Relaxed crystal structures

Sc2TiAl (I4/mmm), relaxed in r2SCAN:
{"group": "I4/mmm", "cell": {"a": 4.284, "c": 8.771}, "sites": [["Sc", "4d", 0, 0.5, 0.25], ["Ti", "2a", 0, 0, 0], ["Al", "2b", 0, 0, 0.5]]}

Sc2TiAl (Cmcm), relaxed in r2SCAN:
{"group": "Cmcm", "cell": {"a": 6.274, "b": 10.429, "c": 4.939}, "sites": [["Al", "4c", 0, 0.1658, 0.25], ["Ti", "4c", 0, 0.6619, 0.25], ["Sc", "8g", 0.2459, 0.9075, 0.25]]}

Sc2TiAl (Fm-3m), relaxed in r2SCAN:
{"group": "Fm-3m", "cell": {"a": 6.901}, "sites": [["Al", "4a", 0, 0, 0], ["Ti", "4b", 0.5, 0.5, 0.5], ["Sc", "8c", 0.25, 0.25, 0.25]]}

Sc2TiAl (P63/mcm), relaxed in r2SCAN:
{"group": "P6_3/mcm", "cell": {"a": 10.623, "c": 4.913}, "sites": [["Ti", "6g", 0.1586, 0, 0.25], ["Al", "6g", 0.6767, 0, 0.25], ["Sc", "12j", 0.5091, 0.6679, 0.25]]}

Sc2TiAl (P3m1), relaxed in r2SCAN:
{"group": "P3m1", "cell": {"a": 4.831, "c": 72.177}, "sites": [["Sc", "1a", 0, 0, 0], ["Sc", "1a", 0, 0, 0.0443], ["Sc", "1a", 0, 0, 0.0863], ["Sc", "1a", 0, 0, 0.1294], ["Sc", "1a", 0, 0, 0.1722], ["Sc", "1a", 0, 0, 0.2151], ["Sc", "1a", 0, 0, 0.2579], ["Sc", "1a", 0, 0, 0.3009], ["Sc", "1a", 0, 0, 0.3437], ["Sc", "1a", 0, 0, 0.3866], ["Sc", "1a", 0, 0, 0.4295], ["Sc", "1a", 0, 0, 0.4724], ["Sc", "1a", 0, 0, 0.5152], ["Sc", "1a", 0, 0, 0.5581], ["Sc", "1a", 0, 0, 0.601], ["Sc", "1a", 0, 0, 0.6439], ["Sc", "1a", 0, 0, 0.6868], ["Sc", "1a", 0, 0, 0.7294], ["Ti", "1a", 0, 0, 0.7723], ["Ti", "1a", 0, 0, 0.8091], ["Ti", "1a", 0, 0, 0.8471], ["Ti", "1a", 0, 0, 0.885], ["Ti", "1a", 0, 0, 0.9226], ["Ti", "1a", 0, 0, 0.9606], ["Al", "1b", "1/3", "2/3", 0.0209], ["Sc", "1c", "2/3", "1/3", 0.0233], ["Sc", "1b", "1/3", "2/3", 0.0642], ["Al", "1c", "2/3", "1/3", 0.0655], ["Al", "1b", "1/3", "2/3", 0.1077], ["Sc", "1c", "2/3", "1/3", 0.1081], ["Sc", "1b", "1/3", "2/3", 0.1507], ["Al", "1c", "2/3", "1/3", 0.1509], ["Al", "1b", "1/3", "2/3", 0.1936], ["Sc", "1c", "2/3", "1/3", 0.1937], ["Sc", "1b", "1/3", "2/3", 0.2365], ["Al", "1c", "2/3", "1/3", 0.2365], ["Al", "1b", "1/3", "2/3", 0.2794], ["Sc", "1c", "2/3", "1/3", 0.2794], ["Sc", "1b", "1/3", "2/3", 0.3223], ["Al", "1c", "2/3", "1/3", 0.3223], ["Al", "1b", "1/3", "2/3", 0.3652], ["Sc", "1c", "2/3", "1/3", 0.3652], ["Sc", "1b", "1/3", "2/3", 0.408], ["Al", "1c", "2/3", "1/3", 0.408], ["Al", "1b", "1/3", "2/3", 0.4509], ["Sc", "1c", "2/3", "1/3", 0.4509], ["Sc", "1b", "1/3", "2/3", 0.4938], ["Al", "1c", "2/3", "1/3", 0.4938], ["Al", "1b", "1/3", "2/3", 0.5367], ["Sc", "1c", "2/3", "1/3", 0.5367], ["Sc", "1b", "1/3", "2/3", 0.5795], ["Al", "1c", "2/3", "1/3", 0.5796], ["Al", "1b", "1/3", "2/3", 0.6224], ["Sc", "1c", "2/3", "1/3", 0.6224], ["Sc", "1b", "1/3", "2/3", 0.6652], ["Al", "1c", "2/3", "1/3", 0.6654], ["Al", "1b", "1/3", "2/3", 0.7078], ["Sc", "1c", "2/3", "1/3", 0.7087], ["Sc", "1b", "1/3", "2/3", 0.7503], ["Al", "1c", "2/3", "1/3", 0.7512], ["Ti", "1b", "1/3", "2/3", 0.791], ["Ti", "1c", "2/3", "1/3", 0.7896], ["Ti", "1b", "1/3", "2/3", 0.8282], ["Ti", "1c", "2/3", "1/3", 0.8278], ["Ti", "1b", "1/3", "2/3", 0.8661], ["Ti", "1c", "2/3", "1/3", 0.8658], ["Ti", "1b", "1/3", "2/3", 0.9041], ["Ti", "1c", "2/3", "1/3", 0.9038], ["Ti", "1b", "1/3", "2/3", 0.9424], ["Ti", "1c", "2/3", "1/3", 0.9414], ["Ti", "1b", "1/3", "2/3", 0.9805], ["Ti", "1c", "2/3", "1/3", 0.9787]]}

Sc2TiAl (Cmcm), relaxed in r2SCAN:
{"group": "Cmcm", "cell": {"a": 18.3, "b": 10.704, "c": 4.91}, "sites": [["Ti", "4c", 0, 0.1945, 0.25], ["Ti", "8g", 0.0768, 0.4213, 0.25], ["Al", "4c", 0, 0.6599, 0.25], ["Al", "8g", 0.163, 0.17, 0.25], ["Sc", "8g", 0.1609, 0.6679, 0.25], ["Sc", "8g", 0.0803, 0.9184, 0.25], ["Sc", "8g", 0.2476, 0.9106, 0.25]]}

Sc2TiAl (P4/mmm), relaxed in r2SCAN:
{"group": "P4/mmm", "cell": {"a": 4.372, "c": 4.24}, "sites": [["Al", "1a", 0, 0, 0], ["Ti", "1c", 0.5, 0.5, 0], ["Sc", "2e", 0, 0.5, 0.5]]}

Sc2TiAl (Cmcm), relaxed in r2SCAN:
{"group": "Cmcm", "cell": {"a": 6.196, "b": 95.103, "c": 4.895}, "sites": [["Al", "4c", 0, 0.9024, 0.25], ["Al", "4c", 0, 0.0195, 0.25], ["Al", "4c", 0, 0.1366, 0.25], ["Al", "4c", 0, 0.2418, 0.25], ["Al", "4c", 0, 0.3439, 0.25], ["Al", "4c", 0, 0.4609, 0.25], ["Al", "4c", 0, 0.5782, 0.25], ["Al", "4c", 0, 0.6923, 0.25], ["Al", "4c", 0, 0.7912, 0.25], ["Sc", "4c", 0, 0.4034, 0.25], ["Sc", "4c", 0, 0.5207, 0.25], ["Sc", "4c", 0, 0.6375, 0.25], ["Sc", "4c", 0, 0.8443, 0.25], ["Sc", "4c", 0, 0.9621, 0.25], ["Sc", "4c", 0, 0.0793, 0.25], ["Ti", "4c", 0, 0.7391, 0.25], ["Ti", "4c", 0, 0.1916, 0.25], ["Ti", "4c", 0, 0.2886, 0.25], ["Sc", "8g", 0.2436, 0.8729, 0.25], ["Sc", "8g", 0.2561, 0.9316, 0.25], ["Sc", "8g", 0.244, 0.9902, 0.25], ["Sc", "8g", 0.2561, 0.0488, 0.25], ["Sc", "8g", 0.2434, 0.1074, 0.25], ["Sc", "8g", 0.2606, 0.1654, 0.25], ["Ti", "8g", 0.2284, 0.2159, 0.25], ["Ti", "8g", 0.2714, 0.2653, 0.25], ["Ti", "8g", 0.2418, 0.3156, 0.25]]}

Sc2TiAl (Pbcm), relaxed in r2SCAN:
{"group": "Pbcm", "cell": {"a": 6.045, "b": 10.913, "c": 4.902}, "sites": [["Sc", "4d", 0.0088, 0.1608, 0.25], ["Sc", "4d", 0.2839, 0.4294, 0.25], ["Ti", "4d", 0.478, 0.6841, 0.25], ["Al", "4d", 0.2386, 0.9123, 0.25]]}
